Relaxed structures: amorphous SiO2/HfO2 with an oxide layer of 75% Y and 25% V

Each slab has the added oxide between SiO2 below and HfO2 above. Learned potentials melted, quenched and relaxed it. DFT then relaxed only its middle, for up to 12 steps.

A slab (Hf24O110Si24V2Y6), relaxed in r2SCAN:
166
Lattice="10.5 0 0 0 10.5 0 0 0 29" pbc="T T F"
O 7.487 4.775 5.138
O 4.785 4.361 5.247
O 6.222 2.207 5.41
O 2.153 3.563 5.607
O 9.976 4.324 5.572
O 9.567 6.902 5.603
Si 6.265 3.812 5.696
O 1.538 8.068 5.823
O 0.274 1.742 5.897
Si 8.825 5.439 5.901
O 9.984 9.557 5.992
O 6.051 10.086 5.97
O 8.296 1.01 6.064
Si 0.625 3.317 6.141
Si 3.409 4.463 6.13
O 2.889 5.972 6.152
O 4.306 8.141 6.227
Si 10.488 8.053 6.341
Si 6.728 1.001 6.394
Si 9.77 0.587 6.485
Si 2.859 7.511 6.592
Si 5.507 8.925 6.973
O 6.395 3.799 7.317
O 8.242 5.737 7.388
O 6.797 7.999 7.411
O 0.604 3.731 7.696
O 3.838 4.085 7.664
O 6.477 1.127 8.022
O 0.049 7.833 7.993
O 9.853 0.628 8.092
Si 7.15 6.618 8.205
O 2.609 7.785 8.176
Si 5.287 4.387 8.326
O 4.895 9.647 8.292
O 5.663 5.964 8.393
Si 1.336 8.307 8.985
Si 5.799 0.184 9.176
O 1.331 9.925 9.172
Si 0.554 3.633 9.257
Si 0.254 0.612 9.4
O 0.935 2.079 9.684
O 5.633 3.757 9.783
O 9.621 4.16 9.796
O 1.652 4.671 9.832
O 7.238 6.9 9.834
O 6.904 9.846 10.06
O 4.899 0.987 10.241
O 1.675 7.733 10.467
O 9.817 0.373 10.656
O 4.387 7.154 10.746
Si 6.003 6.831 10.975
Si 6.284 3.825 11.284
Si 1.874 4.449 11.42
Si 9.302 4.437 11.385
O 7.89 3.582 11.504
Si 2.902 7.312 11.472
O 2.863 3.273 11.683
O 6.047 5.39 11.746
Si 7.03 9.528 11.664
Si 4.951 1.16 11.88
O 0.341 3.927 12.004
O 6.548 7.986 12.008
O 2.308 5.864 12.064
O 9.095 5.858 12.053
O 5.562 2.672 12.18
Si 9.811 10.494 12.248
O 8.535 9.476 12.254
O 6.116 0.12 12.408
Y 1.543 1.815 12.539
O 3.577 0.752 12.576
O 0.809 10.04 12.636
O 2.949 8.04 12.892
O 9.608 1.364 13.079
Y 8.215 6.809 13.81
Y 2.551 9.795 14.223
Y 1.891 6.322 14.367
O 2.566 4.312 14.459
O 1.816 1.443 14.574
O 6.222 6.77 14.687
O 8.763 8.57 14.811
O 10.048 5.917 15.1
Y 9.295 1.731 15.234
O 1.293 8.264 15.213
O 4.471 9.017 15.193
O 8.193 3.976 15.503
O 0.201 3.401 15.72
V 5.034 7.513 15.662
Hf 2.292 2.958 15.793
O 3.66 6.433 15.821
Y 6.034 3.018 15.941
O 7.33 1.279 15.972
Si 9.622 4.607 15.986
O 0.123 0.195 16.102
O 4.077 1.951 16.085
Hf 10.099 8.759 16.113
O 5.461 7.431 17.332
O 2.543 4.38 17.513
O 5.477 4.579 17.548
O 9.702 4.845 17.633
O 2.041 1.889 17.705
O 9.261 1.955 17.703
O 9.752 7.376 17.662
O 9.046 9.809 17.781
O 2.301 9.892 17.752
O 5.677 10.077 17.835
Hf 4.004 0.858 17.931
O 5.83 2.071 17.873
Hf 3.966 5.858 17.923
Hf 7.451 0.785 18.02
O 1.879 6.883 17.98
Hf 0.42 0.737 18.131
V 0.383 6.299 18.543
Hf 5.704 8.608 19.231
Hf 2.24 3.328 19.263
Hf 9.172 3.424 19.257
Hf 5.83 3.521 19.316
O 3.965 7.445 19.316
O 7.347 7.496 19.316
Hf 2.312 8.678 19.322
O 3.928 2.222 19.418
Hf 8.964 8.533 19.361
O 7.558 2.204 19.52
O 0.432 2.299 19.565
O 7.499 4.671 19.743
O 3.954 4.776 19.723
O 0.536 4.857 19.684
O 0.478 9.934 19.697
O 3.903 9.986 19.751
O 7.45 10.006 19.764
O 0.305 7.366 19.871
O 2.203 3.617 21.407
O 5.705 3.613 21.406
O 9.2 3.615 21.404
O 2.207 8.866 21.411
O 5.7 8.865 21.405
O 9.202 8.864 21.408
O 2.202 0.894 21.603
O 5.7 0.893 21.604
O 9.202 0.891 21.602
O 2.203 6.144 21.602
O 5.703 6.142 21.599
O 9.203 6.143 21.602
Hf 0.452 5.031 21.889
Hf 3.952 5.03 21.888
Hf 7.452 5.03 21.888
Hf 0.452 10.281 21.892
Hf 3.951 10.279 21.893
Hf 7.45 10.28 21.89
Hf 2.202 2.367 22.992
Hf 5.702 2.367 22.992
Hf 9.201 2.368 22.989
Hf 2.204 7.615 22.994
Hf 5.703 7.616 22.99
Hf 9.203 7.616 22.993
O 0.451 1.222 23.417
O 3.95 1.22 23.419
O 7.452 1.222 23.414
O 0.449 3.663 23.363
O 3.953 3.662 23.364
O 7.452 3.664 23.366
O 0.453 6.471 23.416
O 3.954 6.469 23.415
O 7.453 6.471 23.414
O 0.451 8.912 23.367
O 3.955 8.911 23.37
O 7.449 8.913 23.364

A slab (Hf24O110Si24V2Y6), relaxed in r2SCAN:
166
Lattice="10.5 0 0 0 10.5 0 0 0 30" pbc="T T F"
O 8.751 1.072 5.494
O 0.899 1.515 5.611
O 9.747 3.645 5.701
O 7.981 8.925 5.771
O 6.188 0.344 5.971
O 3.649 1.097 6.026
O 9.071 6.394 5.978
Si 9.928 2.061 6.081
Si 7.746 10.481 6.211
O 7.373 4.471 6.35
Si 8.949 4.845 6.483
Si 2.13 1.106 6.609
Si 8.864 7.868 6.653
O 10.311 8.581 6.732
Si 5.07 1.144 6.824
O 5.533 2.681 6.99
O 1.906 10.106 7.186
Si 6.373 3.944 7.501
O 9.815 1.931 7.71
O 2.064 2.247 7.742
O 8.029 0.079 7.817
O 5.334 5.141 7.841
Si 0.784 9.171 7.869
O 9.45 4.824 8.04
O 8.181 7.773 8.138
O 4.922 0.519 8.324
Si 9.256 0.728 8.649
O 1.421 7.861 8.554
O 7.304 3.575 8.794
O 10.433 10.126 8.881
O 3.167 4.187 8.991
Si 4.35 5.271 9.11
Si 2.384 2.801 9.206
O 3.718 6.763 9.19
Si 8.526 4.454 9.322
Si 8.277 7.382 9.722
Si 4.386 0.493 9.827
O 7.886 5.831 9.812
O 3.268 1.657 9.976
Si 0.865 7.239 10.019
O 8.961 1.258 10.117
O 3.756 9.5 10.085
O 1.144 3.064 10.151
O 9.801 7.66 10.213
O 0.881 5.645 10.333
O 5.33 5.287 10.4
Si 3.552 7.902 10.38
O 9.328 3.94 10.583
O 7.025 7.775 10.767
O 5.531 0.784 10.939
Si 0.37 4.223 10.951
O 2.032 7.843 11
Si 5.932 6.535 11.264
O 0.713 0.292 11.407
Si 9.65 0.607 11.484
O 4.649 7.53 11.52
O 8.785 9.807 11.773
O 6.045 3.184 12.195
Si 5.5 1.655 12.364
O 0.494 4.014 12.54
O 9.445 1.786 12.647
O 6.484 5.845 12.598
Y 2.235 0.006 12.782
O 4.01 1.461 12.955
Y 7.197 9.395 13.021
O 6.601 0.956 13.321
Si 5.952 4.424 13.304
Si 0.071 2.682 13.447
O 1.435 1.848 13.656
O 4.442 4.449 13.769
O 1.765 9.034 14.255
O 5.565 8.978 14.371
O 6.989 4.114 14.527
Y 3.141 2.986 14.603
O 8.482 10.105 14.682
O 9.837 3.021 14.832
Y 7.84 2.036 14.92
O 3.992 6.89 14.994
O 6.72 6.639 15.501
V 5.351 7.706 15.462
O 1.888 4.423 15.572
Si 1.725 9.077 15.845
O 4.294 1.879 16.189
O 0.287 9.751 16.309
V 9.079 9.999 16.27
O 2.953 10.02 16.357
O 1.765 1.864 16.54
Hf 6.899 4.908 16.575
Y 3.012 5.812 16.648
O 6.839 2.82 16.739
O 8.73 1.054 16.829
O 1.83 7.78 16.837
Si 3.062 1.03 16.878
Y 0.419 3.541 16.913
O 4.948 4.592 16.946
O 5.046 8.13 17.118
O 8.285 8.773 17.124
O 8.765 4.271 17.261
Hf 5.107 2.702 18.026
O 3.622 1.085 18.41
O 1.182 5.064 18.395
Hf 8.219 2.716 18.55
O 6.935 6.459 18.522
O 6.626 1.303 18.661
O 10.178 2.098 18.699
O 3.335 6.512 18.741
O 10.259 7.279 18.878
Hf 5.06 7.636 19.046
Hf 1.688 7.917 18.965
Hf 8.415 8.001 19.03
O 6.519 3.835 19.079
O 3.914 3.612 19.347
O 1.25 9.828 19.383
O 3.6 8.881 19.701
O 6.513 8.851 19.72
O 8.885 9.778 19.772
O 8.808 4.242 19.989
Hf 10.369 0.709 20.097
Hf 0.007 5.354 20.1
Hf 3.206 0.277 20.233
Hf 6.92 0.234 20.273
Hf 3.03 5.051 20.253
Hf 7.048 5.314 20.276
O 5.152 6.3 20.646
O 5.04 1.039 20.749
O 8.466 1.574 20.681
O 8.501 6.739 20.715
O 1.585 6.803 20.693
O 1.638 1.409 20.787
O 1.398 4.168 20.802
O 3.314 0.213 22.371
O 6.818 0.212 22.372
O 10.313 0.218 22.373
O 3.312 5.461 22.376
O 6.814 5.462 22.374
O 10.321 5.469 22.378
O 3.315 2.739 22.568
O 6.817 2.739 22.567
O 10.316 2.746 22.564
O 3.315 7.988 22.57
O 6.817 7.988 22.568
O 10.317 7.994 22.567
Hf 1.563 1.627 22.854
Hf 5.065 1.625 22.855
Hf 8.567 1.626 22.857
Hf 1.565 6.875 22.862
Hf 5.065 6.875 22.859
Hf 8.568 6.877 22.858
Hf 3.315 4.21 23.959
Hf 6.816 4.21 23.957
Hf 10.317 4.212 23.959
Hf 3.317 9.462 23.956
Hf 6.818 9.461 23.957
Hf 10.317 9.464 23.957
O 1.564 0.256 24.326
O 5.065 0.254 24.328
O 8.564 0.255 24.332
O 1.566 5.505 24.338
O 5.064 5.503 24.331
O 8.563 5.504 24.329
O 1.564 3.062 24.383
O 5.066 3.062 24.382
O 8.568 3.063 24.385
O 1.566 8.316 24.386
O 5.066 8.313 24.382
O 8.568 8.313 24.385

A slab (Hf24O110Si24V2Y6), relaxed in r2SCAN:
166
Lattice="10.5 0 0 0 10.5 0 0 0 30" pbc="T T F"
O 8.5 3.417 5.177
O 6.526 1.433 5.696
Si 7.221 2.867 6.097
O 3.839 0.305 6.265
O 5.876 3.805 6.31
Si 9.366 3.855 6.567
Si 5.399 0.698 6.662
O 9.153 5.465 6.719
O 0.466 3.497 6.787
O 6.089 9.77 6.929
O 1.533 9.385 7.116
Si 2.679 0.043 7.413
O 8.234 2.994 7.449
O 3.312 3.668 7.41
O 7.688 7.738 7.507
O 1.906 1.447 7.645
Si 4.943 3.433 7.62
Si 1.785 3.06 7.712
Si 8.811 6.591 7.84
O 5.182 1.82 7.852
O 10.291 7.312 8.032
Si 6.584 8.789 8.097
Si 1.046 8.331 8.295
O 2.461 7.602 8.739
O 5.242 8.067 8.72
O 5.672 4.279 8.8
O 3.459 9.999 8.759
O 8.081 5.749 9.037
O 7.314 9.8 9.146
O 1.367 3.552 9.208
Si 3.756 8.474 9.291
O 0.505 9.265 9.509
O 6.454 1.92 9.842
Si 5.658 3.273 10.171
Si 6.989 0.466 10.259
O 4.085 2.971 10.545
Si 0.519 3.457 10.566
Si 8.86 5.912 10.555
O 0.074 1.91 10.736
O 9.852 4.605 10.675
O 9.639 7.347 10.662
O 3.821 8.341 10.88
Si 0.208 8.541 10.95
O 8.35 0.85 10.982
O 5.928 10.375 11.324
O 6.368 3.847 11.51
Si 9.75 0.881 11.701
O 1.634 3.643 11.724
O 1.434 7.806 11.715
Si 3.244 3.494 11.844
O 10.324 9.845 11.828
O 7.892 6.08 11.858
O 3.784 5.01 12.046
Si 2.898 8.359 12.217
O 6.204 8.01 12.38
Si 6.342 9.608 12.682
O 2.756 9.809 12.823
Si 7.081 6.853 13.05
O 3.435 2.531 13.127
Si 6.591 4.024 13.091
O 7.844 9.877 13.11
O 10.003 1.387 13.221
O 3.6 7.303 13.292
O 8.181 4.009 13.434
O 5.892 5.62 13.355
Si 4.119 5.792 13.404
Y 1.772 0.977 13.599
O 5.333 10.056 13.866
O 5.888 3.091 14.162
O 7.647 7.186 14.494
O 3.685 4.976 14.69
Y 9.004 10.359 14.756
O 0.722 10.085 14.946
V 8.904 3.611 15.027
Hf 4.043 3.03 15.183
O 10.477 3.985 15.237
O 2.298 2.085 15.487
Si 5.539 10.248 15.452
O 8.835 1.946 15.738
O 5.081 1.23 15.893
O 1.61 7.612 15.915
O 7.095 10.029 15.921
O 8.007 4.364 16.212
Si 0.811 9.017 16.189
O 4.807 9.024 16.238
Y 6.923 7.674 16.579
O 9.705 9.053 16.606
Y 0.587 2.388 16.828
Y 6.793 2.383 16.877
O 5.011 3.704 16.856
O 5.068 6.567 16.942
Hf 3.328 7.789 16.987
O 1.99 9.63 17.168
O 1.652 4.075 17.723
O 7.343 6.23 18.341
Hf 5.294 5.104 18.356
O 0.318 0.874 18.509
O 9.797 3.189 18.472
O 3.032 6.334 18.466
O 6.869 0.993 18.575
O 6.924 8.816 18.628
O 6.946 3.694 18.743
O 3.672 0.881 18.821
O 3.731 8.78 18.782
Y 8.95 9.992 18.828
Hf 8.777 4.852 19.047
O 0.169 5.733 18.964
V 1.953 4.903 19.133
O 0.291 8.737 19.051
O 3.68 4.069 19.236
Hf 1.909 10.165 19.182
Hf 5.336 10.192 19.199
O 5.31 6.356 20.064
Hf 10.455 2.206 20.211
Hf 7.09 7.491 20.239
Hf 3.679 2.323 20.332
Hf 7.04 2.289 20.335
O 8.817 1.089 20.385
Hf 0.078 7.298 20.369
Hf 3.562 7.423 20.354
O 1.81 1.239 20.527
O 1.599 3.752 20.523
O 8.741 6.28 20.518
O 5.376 1.042 20.661
O 1.898 6.316 20.651
O 8.744 8.782 20.698
O 8.791 3.646 20.752
O 2.069 8.925 20.808
O 5.381 8.853 20.77
O 5.415 3.507 20.853
O 0.096 2.465 22.424
O 3.593 2.457 22.425
O 7.09 2.461 22.428
O 0.094 7.714 22.425
O 3.595 7.709 22.416
O 7.095 7.713 22.421
O 0.093 4.992 22.622
O 3.594 4.983 22.613
O 7.096 4.988 22.615
O 0.096 10.241 22.611
O 3.596 10.236 22.619
O 7.096 10.24 22.614
Hf 1.841 3.873 22.907
Hf 5.344 3.868 22.907
Hf 8.845 3.875 22.909
Hf 1.845 9.123 22.903
Hf 5.346 9.122 22.903
Hf 8.846 9.124 22.903
Hf 0.096 1.208 24.005
Hf 3.595 1.206 24.01
Hf 7.096 1.206 24.009
Hf 0.095 6.462 24.01
Hf 3.596 6.456 24
Hf 7.096 6.459 24.004
O 1.844 0.058 24.432
O 5.348 0.059 24.431
O 8.846 0.058 24.431
O 1.841 2.5 24.382
O 5.34 2.501 24.386
O 8.847 2.5 24.379
O 1.847 5.311 24.433
O 5.345 5.31 24.427
O 8.843 5.311 24.438
O 1.847 7.752 24.376
O 5.344 7.751 24.375
O 8.844 7.753 24.377

A slab (Hf24O110Si24V2Y6), relaxed in r2SCAN:
166
Lattice="10.5 0 0 0 10.5 0 0 0 29" pbc="T T F"
O 8.848 3.365 5.132
O 1.021 2.878 5.152
O 9.662 0.844 5.283
O 3.728 3.622 5.318
O 1.872 5.429 5.339
O 8.934 8.699 5.28
O 8.555 5.945 5.362
O 5.6 1.878 5.62
O 6.349 4.383 5.614
Si 10.038 2.383 5.672
Si 2.183 3.877 5.748
Si 7.954 4.515 5.878
O 3.03 7.819 5.966
Si 8.817 10.15 6.014
Si 5.149 3.364 6.066
Si 9.135 7.288 6.081
O 4.617 9.996 6.135
O 7.244 10.468 6.131
Si 1.817 6.752 6.294
O 0.26 7.228 6.259
Si 5.798 0.552 6.511
Si 4.233 8.568 6.801
O 5.679 7.827 6.996
O 10.024 2.492 7.3
O 2.139 3.711 7.369
O 8.223 7.359 7.44
O 8.171 4.303 7.494
O 9.385 9.998 7.516
O 4.959 3.397 7.694
O 2.187 6.271 7.806
O 5.723 0.973 8.093
Si 9.48 3.697 8.242
Si 6.803 7.678 8.165
O 0.044 4.913 8.345
O 3.749 8.803 8.315
O 1.15 9.013 8.313
Si 1.66 4.864 8.401
Si 10.202 9.527 8.797
Si 5.314 2.343 8.867
O 6.958 8.986 9.135
O 6.275 6.507 9.175
Si 2.488 9.039 9.3
O 4.014 2.043 9.745
O 9.346 2.994 9.67
O 9.389 8.408 9.722
O 6.48 2.941 9.836
O 2.277 4.44 9.804
O 10.315 0.207 9.921
O 2.337 7.698 10.211
O 2.582 10.431 10.178
Si 7.946 8.734 10.406
Si 6.03 6.598 10.787
Si 3.412 1.162 10.965
Si 9.594 3.131 11.258
Si 6.67 3.599 11.316
O 4.646 7.303 11.254
O 7.28 7.555 11.303
O 8.134 10.087 11.346
Si 9.744 0.118 11.44
Si 2.016 4.128 11.362
O 6.046 5.105 11.375
O 0.403 4.026 11.559
Si 3.047 7.182 11.581
O 2.602 2.589 11.749
O 8.238 3.835 11.761
O 4.476 0.464 11.907
O 9.749 1.654 11.952
O 2.726 5.557 11.957
O 6.044 2.676 12.446
O 10.41 9.486 12.393
O 2.353 8.175 12.649
Y 6.23 0.187 13.143
O 1.92 0.267 13.267
Si 1.329 9.289 13.296
O 1.626 4.51 13.873
O 4.165 6.683 13.881
Y 2.151 2.185 14.241
V 3.161 5.348 14.23
O 6.999 8.837 14.214
O 7.538 1.411 14.293
O 4.06 3.94 14.308
Y 6.149 3.279 14.529
O 4.68 1.416 14.73
O 0.868 8.603 14.706
O 10.488 2.671 14.914
O 6.536 5.447 15.061
Y 8.99 8.312 15.131
O 9.548 6.085 15.338
Y 5.654 7.55 15.371
Hf 9.025 1.598 15.572
O 9.763 10.308 15.618
O 2.46 0.223 15.841
Y 0.656 4.617 15.886
O 2.678 5.791 15.867
V 4.101 0.527 16.095
O 4.941 9.624 16.059
O 7.662 3.218 16.185
O 2.23 2.968 16.339
Hf 7.978 5.487 16.383
Hf 0.962 9.417 16.737
O 7.554 7.417 16.791
O 9.797 8.406 17.402
O 4.791 7.425 17.484
O 4.27 1.446 17.618
O 9.547 4.382 17.569
O 2.039 8.033 17.593
O 8.997 1.428 17.69
Hf 3.082 6.429 17.799
O 4.248 4.56 18.004
O 1.09 0.226 18.216
Hf 7.898 3.048 18.228
Hf 2.769 3.097 18.212
O 7.104 4.918 18.17
O 1.617 5.035 18.283
Hf 8.494 8.075 18.859
O 6.407 9.852 18.94
O 1.022 2.774 19.222
Hf 10.259 1.05 19.287
O 6.319 2.746 19.338
Hf 5.185 8.304 19.312
Hf 5.179 1.002 19.432
Hf 10.468 4.62 19.356
Hf 5.575 5.019 19.415
O 6.653 6.962 19.532
O 9.367 6.407 19.666
O 9.121 3.002 19.844
O 3.964 6.459 19.781
O 9.129 9.833 19.776
O 3.814 2.616 19.894
O 3.961 9.91 19.86
O 5.132 1.146 21.487
O 10.38 1.143 21.468
O 5.13 4.644 21.486
O 10.38 4.638 21.471
O 5.133 8.14 21.485
O 10.38 8.143 21.469
O 2.604 1.142 21.674
O 7.851 1.139 21.671
O 2.606 4.638 21.677
O 7.851 4.64 21.665
O 2.607 8.143 21.676
O 7.852 8.139 21.661
Hf 8.969 2.89 21.949
Hf 8.971 6.389 21.949
Hf 8.969 9.889 21.948
Hf 3.722 2.89 21.972
Hf 3.723 6.391 21.97
Hf 3.721 9.892 21.969
Hf 1.128 1.139 23.057
Hf 6.387 1.138 23.069
Hf 1.132 4.637 23.059
Hf 6.388 4.639 23.066
Hf 1.131 8.14 23.057
Hf 6.389 8.137 23.064
O 5.093 2.894 23.446
O 10.337 2.889 23.424
O 5.092 6.391 23.445
O 10.338 6.391 23.424
O 5.092 9.892 23.441
O 10.336 9.895 23.423
O 2.28 2.887 23.494
O 7.536 2.89 23.482
O 2.278 6.39 23.486
O 7.536 6.389 23.48
O 2.277 9.89 23.49
O 7.535 9.884 23.482

A slab (Hf24O110Si24V2Y6), relaxed in r2SCAN:
166
Lattice="10.5 0 0 0 10.5 0 0 0 30" pbc="T T F"
O 0.058 4.29 5.425
O 0.013 8.662 5.417
O 9.067 2.102 5.534
O 8.322 10.027 5.496
O 1.52 6.485 5.668
O 8.272 7.332 5.691
O 6.614 1.457 5.815
O 2.605 4.09 5.79
O 2.578 8.879 5.757
O 8.034 4.657 5.888
Si 9.26 3.594 6.094
Si 1.286 8.006 6.146
Si 9.034 8.709 6.067
Si 8.101 0.973 6.17
Si 1.323 4.971 6.165
O 4.821 10.1 6.181
O 4.25 2.17 6.274
O 4.728 7.453 6.311
O 4.949 4.838 6.613
Si 3.943 8.838 6.607
Si 5.319 1.043 6.67
Si 3.852 3.66 6.703
Si 8.076 6.075 6.694
Si 5.199 6.271 7.317
O 6.773 6.34 7.578
O 9.481 3.463 7.711
O 9.126 8.83 7.691
O 8.233 0.871 7.793
O 1.112 4.947 7.793
O 9.29 6.03 7.776
O 1.049 8.034 7.758
O 3.565 8.89 8.186
O 5.707 0.946 8.261
O 3.523 3.583 8.263
Si 10.117 4.784 8.415
Si 10.39 8.672 8.694
O 4.507 6.543 8.765
Si 7.152 0.854 9.012
O 1.491 1.993 9.04
O 0.245 10.168 9.196
Si 3.907 7.875 9.399
Si 2.602 3.177 9.521
O 7.054 9.991 9.89
Si 0.763 0.915 10.048
O 7.508 2.036 10.033
O 10.033 4.663 10.023
O 10.115 7.751 9.974
O 2.542 7.366 10.079
O 2.098 4.59 10.17
O 5.001 8.356 10.468
O 4.723 0.334 10.799
O 3.427 2.52 10.761
O 10.011 1.611 10.866
Si 2.385 5.985 10.923
Si 5.834 9.656 10.938
O 1.951 0.398 11.039
Si 8.517 2.088 11.296
Si 3.411 1.032 11.398
Si 10.258 7.409 11.543
Si 9.597 4.756 11.608
O 8.34 3.697 11.703
O 3.753 5.785 11.743
O 9.085 6.285 11.846
O 1.122 6.452 11.852
O 6.417 9.525 12.41
O 7.915 1.448 12.642
O 10.412 8.591 12.564
O 0.028 4.256 12.839
O 3.565 0.929 12.996
V 4.481 5.566 13.334
O 6.056 6.16 13.41
Y 6.901 3.465 13.709
O 4.72 3.928 13.675
Hf 7.089 0.051 14.002
Y 1.187 7.858 14.166
Si 3.702 0.074 14.355
O 3.373 6.25 14.441
O 2.892 9.201 14.555
O 8.229 4.717 14.752
Hf 10.222 4.678 14.794
O 10.026 6.613 14.823
O 5.236 10.282 14.788
O 8.145 9.197 14.884
O 6.687 1.824 14.987
Y 7.628 6.928 14.966
O 3.103 0.951 15.589
O 0.558 9.173 15.736
O 10.038 2.999 15.985
O 1.342 4.893 16.143
O 5.881 6.573 16.334
O 9.037 0.719 16.445
Y 5.078 1.564 16.578
Y 3.935 5.766 16.622
Hf 2.358 9.732 16.693
Hf 9.354 9.197 16.827
O 4.919 3.679 17.016
O 8.084 7.703 16.955
V 10.171 1.756 17.124
O 2.715 7.83 17.219
O 0.895 0.441 17.646
Si 1.246 4.379 17.688
O 1.353 2.786 17.849
O 3.899 10.455 17.913
O 6.646 1.935 18.114
Hf 6.615 7.041 18.223
O 2.61 5.081 18.318
O 7.685 5.149 18.318
O 10.467 8.318 18.258
O 0.087 5.131 18.557
O 9.562 2.078 18.74
Hf 6.207 3.856 18.654
O 8.484 9.936 18.735
O 5.071 5.628 18.871
Y 1.516 6.999 18.937
O 5.285 8.305 18.964
Hf 7.818 1.126 19.477
Hf 1.24 1.502 19.569
O 8.101 7.246 19.627
Hf 4.419 9.825 19.825
Hf 8.981 5.441 19.974
Hf 9.555 8.719 20.09
O 2.84 0.729 20.215
O 5.074 3.328 20.243
Hf 3.682 4.777 20.16
O 6.153 0.182 20.279
O 2.124 3.388 20.325
O 0.513 10.099 20.368
O 7.603 3.709 20.466
O 0.019 7.01 20.587
O 2.575 6.336 20.802
O 8.335 1.048 21.417
O 0.365 1.692 21.552
O 3.344 9.233 21.578
O 10.425 4.737 21.683
O 8.297 5.948 21.826
O 4.88 5.162 21.943
O 8.469 8.778 21.882
O 5.785 8.536 22.024
Hf 1.388 3.331 22.188
Hf 6.372 3.643 22.209
Hf 1.674 10.485 22.224
Hf 6.814 10.382 22.291
O 5.677 1.721 22.364
Hf 1.28 6.592 22.445
O 0.822 8.561 22.56
O 2.701 1.881 22.715
Hf 6.952 7.065 22.971
Hf 9.372 1.566 23.134
O 2.316 4.787 23.194
O 8.005 3.062 23.256
Hf 9.16 4.874 23.351
Hf 4.16 8.701 23.427
Hf 9.545 8.845 23.593
O 0.193 0.117 23.744
O 6.882 5.138 23.658
O 2.863 7.115 23.653
O 8.194 0.023 23.799
Hf 4.287 1.472 23.797
O 10.468 3.255 23.777
Hf 4.17 5.375 23.758
O 10.243 6.534 23.837
O 5.478 10.282 23.917
O 2.965 10.264 23.957
O 5.249 7.088 24.19
O 4.617 3.422 24.272
O 8.011 7.823 24.364
